Relaxed crystal structures

ScTi5C4N2 (Pmmm), relaxed in r2SCAN:
{"group": "Pmmm", "cell": {"a": 3.076, "b": 9.269, "c": 4.33}, "sites": [["Sc", "1c", 0, 0, 0.5], ["Ti", "1f", 0.5, 0.5, 0], ["Ti", "2n", 0, 0.3351, 0.5], ["Ti", "2o", 0.5, 0.17, 0], ["N", "1a", 0, 0, 0], ["N", "1h", 0.5, 0.5, 0.5], ["C", "2m", 0, 0.3349, 0], ["C", "2p", 0.5, 0.1782, 0.5]]}

ScTi5C4N2 (P-3m1), relaxed in r2SCAN:
{"group": "P-3m1", "cell": {"a": 3.074, "c": 15.025}, "sites": [["Sc", "1a", 0, 0, 0], ["Ti", "2d", "1/3", "2/3", 0.172], ["Ti", "2d", "1/3", "2/3", 0.6639], ["Ti", "1b", 0, 0, 0.5], ["N", "2d", "1/3", "2/3", 0.9128], ["C", "2c", 0, 0, 0.2497], ["C", "2d", "1/3", "2/3", 0.4167]]}

Ti3C2N (P-3m1), relaxed in r2SCAN:
{"group": "P-3m1", "cell": {"a": 3.043, "c": 14.916}, "sites": [["Ti", "1a", 0, 0, 0], ["Ti", "2d", "1/3", "2/3", 0.1666], ["Ti", "2d", "1/3", "2/3", 0.6667], ["Ti", "1b", 0, 0, 0.5], ["N", "2d", "1/3", "2/3", 0.9195], ["C", "2c", 0, 0, 0.2462], ["C", "2d", "1/3", "2/3", 0.4156]]}

MgTi4VC4N2 (P-3m1), relaxed in r2SCAN:
{"group": "P-3m1", "cell": {"a": 3.027, "c": 14.9}, "sites": [["Mg", "1a", 0, 0, 0], ["Ti", "2d", "1/3", "2/3", 0.1666], ["Ti", "2d", "1/3", "2/3", 0.663], ["V", "1b", 0, 0, 0.5], ["N", "2d", "1/3", "2/3", 0.9095], ["C", "2c", 0, 0, 0.2525], ["C", "2d", "1/3", "2/3", 0.4213]]}

MgTi4C2N3 (R-3m), relaxed in r2SCAN:
{"group": "R-3m", "cell": {"a": 3.03, "c": 37.411}, "sites": [["Mg", "3a", 0, 0, 0], ["Ti", "6c", 0, 0, 0.3994], ["Ti", "6c", 0, 0, 0.2001], ["C", "6c", 0, 0, 0.1006], ["N", "6c", 0, 0, 0.2974], ["N", "3b", 0, 0, 0.5]]}

MgTi4C2N3 (Immm), relaxed in r2SCAN:
{"group": "Immm", "cell": {"a": 3.029, "b": 15.217, "c": 4.273}, "sites": [["Mg", "2a", 0, 0, 0], ["Ti", "4g", 0, 0.1994, 0], ["Ti", "4g", 0, 0.4005, 0], ["N", "2c", 0.5, 0.5, 0], ["N", "4h", 0, 0.3971, 0.5], ["C", "4h", 0, 0.1985, 0.5]]}

MgTi4C2N3 (P63/mmc), relaxed in r2SCAN:
{"group": "P6_3/mmc", "cell": {"a": 3.024, "c": 25.243}, "sites": [["Mg", "2a", 0, 0, 0], ["N", "4f", "1/3", "2/3", 0.0532], ["Ti", "4f", "1/3", "2/3", 0.5979], ["C", "4e", 0, 0, 0.1498], ["Ti", "4f", "1/3", "2/3", 0.1967], ["N", "2d", "1/3", "2/3", 0.75]]}
